Relaxed structures: P21/c Mg3P2O8(011) on P63mc GaN(11-20)

1 cell of Mg3P2O8(011) on 2 of GaN(11-20), with [100] along [0001]; the film is strained by +3.7% and −1.9% in the plane and −0.9% along its normal. The learned potential PET-MAD placed the film on the substrate, for up to three pairs of terminations. DFT then relaxed up to 6 Å on each side of the interface, with the rest of the substrate held and the rest of the film rigid, and the same atoms of each slab alone.

The interface (48 Ga, 24 Mg, 48 N, 64 O and 16 P atoms), relaxed in r2SCAN+rVV10:
200
Lattice="5.1828 0 0 0 11.0241 0 0 0 56" pbc="T T F"
N 3.25 0.934 7.037
N 0.658 4.575 7.037
N 3.25 6.446 7.037
N 0.658 10.087 7.037
Ga 5.057 0.725 7.265
Ga 2.465 4.783 7.263
Ga 5.057 6.237 7.265
Ga 2.465 10.295 7.263
N 0.642 1.835 8.624
Ga 2.592 1.857 8.585
N 3.233 3.675 8.624
Ga 5.181 3.653 8.585
N 0.642 7.347 8.624
Ga 2.592 7.369 8.585
N 3.233 9.187 8.624
Ga 5.181 9.165 8.585
N 3.223 0.927 10.213
Ga 5.177 0.911 10.241
N 0.632 4.583 10.213
Ga 2.586 4.6 10.241
N 3.223 6.439 10.213
Ga 5.177 6.424 10.241
N 0.632 10.095 10.213
Ga 2.586 10.112 10.241
N 0.639 1.837 11.808
Ga 2.591 1.837 11.808
Ga 0 3.675 11.808
N 3.23 3.675 11.808
N 0.639 7.349 11.808
Ga 2.591 7.349 11.808
Ga 0 9.187 11.808
N 3.23 9.187 11.808
Ga 0 0.919 13.399
N 3.23 0.919 13.399
N 0.639 4.593 13.399
Ga 2.591 4.593 13.399
Ga 0 6.431 13.399
N 3.23 6.431 13.399
N 0.639 10.105 13.399
Ga 2.591 10.105 13.399
N 0.639 1.837 14.99
Ga 2.591 1.837 14.99
Ga 0 3.675 14.99
N 3.23 3.675 14.99
N 0.639 7.349 14.99
Ga 2.591 7.349 14.99
Ga 0 9.187 14.99
N 3.23 9.187 14.99
Ga 0 0.919 16.581
N 3.23 0.919 16.581
N 0.639 4.593 16.581
Ga 2.591 4.593 16.581
Ga 0 6.431 16.581
N 3.23 6.431 16.581
N 0.639 10.105 16.581
Ga 2.591 10.105 16.581
N 0.639 1.837 18.173
Ga 2.591 1.837 18.173
Ga 0 3.675 18.173
N 3.23 3.675 18.173
N 0.639 7.349 18.173
Ga 2.591 7.349 18.173
Ga 0 9.187 18.173
N 3.23 9.187 18.173
N 0.644 4.601 19.75
Ga 0.003 0.911 19.755
N 3.235 0.911 19.757
Ga 2.594 4.592 19.762
Ga 0.002 6.436 19.762
N 3.234 6.429 19.756
N 0.639 10.102 19.764
Ga 2.592 10.1 19.777
N 0.64 1.831 21.33
Ga 2.591 1.833 21.33
Ga 0.004 3.672 21.317
N 0.639 7.355 21.337
Ga 2.586 7.364 21.318
N 3.232 3.675 21.352
Ga 0.002 9.19 21.361
N 3.227 9.2 21.387
N 0.651 4.636 22.907
N 3.249 6.434 22.919
Ga 0.021 0.897 22.96
N 3.253 0.9 22.954
Ga 2.593 4.621 22.966
Ga 0.011 6.458 22.977
N 0.637 10.099 22.962
Ga 2.584 10.108 23.025
Ga 2.501 2.052 24.284
Ga 5.063 3.539 24.261
Ga 2.467 7.481 24.287
N 0.695 1.903 24.424
N 3.258 3.725 24.539
N 0.655 7.362 24.513
Ga 5.127 9.109 24.5
N 3.232 9.169 24.627
O 0.706 10.081 25.986
Mg 2.548 9.419 26.605
O 0.243 1.301 27.11
P 0.213 10.831 27.277
O 2.769 7.769 27.609
O 3.949 10.423 27.577
Mg 0.809 2.735 28.114
O 1.243 10.337 28.311
O 2.664 2.052 28.657
O 4.461 3.88 28.657
O 1.92 4.355 28.718
P 2.813 7.667 29.118
P 3.08 3.437 29.181
Mg 2.917 10.982 29.273
Mg 0.354 5.523 29.366
O 3.909 6.672 29.604
O 1.412 7.248 29.648
O 3.263 8.982 29.833
O 4.57 0.706 30.331
Mg 5.049 8.234 30.499
O 3.143 3.414 30.723
O 1.86 0.685 30.995
O 0.521 5.062 31.305
P 0.435 0.277 31.386
O 0.431 9.777 31.587
Mg 3.382 1.685 31.767
Mg 2.267 4.429 32.162
O 0.014 7.339 32.35
P 0.018 5.816 32.565
O 5.111 0.993 32.668
O 3.78 5.419 32.965
O 2.507 2.734 33.188
Mg 0.623 8.871 33.377
O 1.069 5.411 33.617
O 2.373 8.043 34.11
O 4.254 9.77 34.241
O 1.772 10.396 34.237
Mg 0.087 0.51 34.713
P 2.514 2.658 34.722
Mg 2.677 6.025 34.714
P 2.844 9.389 34.704
O 3.589 1.652 35.186
O 1.105 2.277 35.186
O 2.986 4.005 35.313
O 4.286 6.637 35.81
Mg 4.735 3.176 36.047
O 2.85 9.313 36.238
O 1.575 6.633 36.458
O 0.245 0.025 36.759
P 0.156 6.231 36.86
O 0.166 4.706 37.072
Mg 3.09 7.617 37.263
Mg 1.98 10.378 37.633
O 4.91 2.264 37.821
P 4.913 0.74 38.036
O 4.824 6.941 38.139
O 3.493 0.343 38.436
O 2.22 8.682 38.659
Mg 0.336 3.795 38.848
O 0.781 0.335 39.088
O 2.086 2.967 39.581
O 3.967 4.694 39.712
O 1.484 5.321 39.708
Mg 2.389 0.949 40.184
P 2.557 4.314 40.175
Mg 4.983 6.458 40.184
P 2.227 8.607 40.193
O 3.301 7.601 40.657
O 0.818 8.226 40.657
O 2.699 9.954 40.784
O 3.999 1.561 41.281
Mg 4.447 9.125 41.517
O 2.563 4.237 41.708
O 1.288 1.558 41.929
O 5.141 5.974 42.23
P 5.052 1.155 42.331
O 5.062 10.655 42.543
Mg 2.803 2.542 42.734
Mg 1.674 5.28 43.129
O 4.644 8.214 43.306
P 4.617 6.689 43.508
O 4.547 1.911 43.586
O 3.185 6.301 43.881
O 1.938 3.556 44.174
Mg 0.022 9.761 44.388
O 0.469 6.247 44.572
O 1.791 9.012 45.097
O 3.656 10.755 45.222
O 1.161 0.316 45.264
Mg 4.72 1.476 45.52
P 2.01 3.547 45.716
Mg 2.096 6.975 45.661
P 2.254 10.348 45.761
O 3.175 2.646 46.189
O 0.624 3.119 46.243
O 2.421 4.938 46.223
O 3.79 7.545 46.624
Mg 4.292 4.314 46.804
O 2.313 10.272 47.273
O 1.058 7.544 47.41
P 4.782 7.152 47.785
O 4.762 5.644 48.011
Mg 2.609 8.553 48.061
O 4.247 7.967 48.966

The strained slab of P21/c Mg3P2O8(011) alone (24 Mg, 64 O and 16 P atoms), relaxed in r2SCAN+rVV10:
104
Lattice="5.1828 0 0 0 11.0241 0 0 0 38.4" pbc="T T F"
O 0.809 10.022 7.679
O 0.298 1.31 8.642
Mg 2.454 9.43 8.571
P 0.277 10.828 8.866
O 4.001 10.439 9.239
O 2.758 7.717 9.377
Mg 0.774 2.651 9.837
O 1.264 10.427 10.028
O 2.647 2.023 10.416
O 4.443 3.842 10.402
O 1.894 4.317 10.45
P 3.056 3.413 10.928
P 2.815 7.639 10.888
Mg 2.962 11.011 10.986
Mg 0.347 5.483 11.126
O 3.913 6.651 11.378
O 1.416 7.226 11.425
O 3.272 8.976 11.556
O 4.595 0.726 12.073
Mg 5.052 8.227 12.255
O 3.121 3.408 12.47
O 1.878 0.667 12.762
P 0.446 0.276 13.137
O 0.517 5.047 13.061
O 0.421 9.774 13.335
Mg 3.389 1.682 13.52
Mg 2.264 4.422 13.914
O 0.011 7.332 14.102
P 0.015 5.808 14.317
O 5.108 0.985 14.42
O 3.777 5.411 14.717
O 2.504 2.726 14.94
Mg 0.62 8.863 15.13
O 1.066 5.403 15.369
O 2.371 8.035 15.862
O 4.251 9.762 15.993
O 1.769 10.388 15.989
Mg 0.085 0.502 16.465
P 2.511 2.651 16.474
Mg 2.674 6.017 16.466
P 2.842 9.382 16.456
O 3.586 1.645 16.938
O 1.103 2.27 16.938
O 2.984 3.998 17.066
O 4.283 6.629 17.563
Mg 4.732 3.169 17.799
O 2.847 9.305 17.99
O 1.572 6.625 18.21
O 0.243 0.018 18.511
P 0.153 6.223 18.612
O 0.163 4.698 18.824
Mg 3.087 7.609 19.015
Mg 1.977 10.37 19.385
O 4.907 2.256 19.573
P 4.911 0.732 19.788
O 4.821 6.933 19.891
O 3.49 0.335 20.188
O 2.217 8.675 20.411
Mg 0.333 3.787 20.6
O 0.779 0.328 20.84
O 2.084 2.959 21.333
O 3.964 4.686 21.464
O 1.482 5.313 21.46
Mg 2.387 0.942 21.936
P 2.554 4.306 21.927
Mg 4.98 6.451 21.936
P 2.224 8.599 21.945
O 3.299 7.593 22.409
O 0.816 8.218 22.409
O 2.696 9.946 22.536
O 3.996 1.554 23.033
Mg 4.445 9.117 23.27
O 2.56 4.23 23.461
O 1.285 1.55 23.681
O 5.138 5.966 23.982
P 5.049 1.148 24.083
O 5.059 10.647 24.295
Mg 2.8 2.534 24.486
Mg 1.671 5.273 24.881
O 4.641 8.207 25.059
O 4.544 1.904 25.338
P 4.614 6.682 25.26
O 3.182 6.294 25.633
O 1.935 3.548 25.926
Mg 0.02 9.753 26.14
O 0.466 6.239 26.324
O 1.788 9.005 26.849
O 1.158 0.308 27.016
O 3.653 10.748 26.974
Mg 4.717 1.468 27.272
Mg 2.093 6.967 27.413
P 2.007 3.54 27.468
P 2.251 10.341 27.513
O 3.173 2.638 27.942
O 0.622 3.112 27.995
O 2.419 4.93 27.976
O 3.787 7.538 28.376
Mg 4.289 4.306 28.556
O 2.31 10.264 29.025
O 1.055 7.537 29.162
P 4.779 7.144 29.537
O 4.759 5.637 29.763
Mg 2.607 8.546 29.813
O 4.245 7.959 30.718
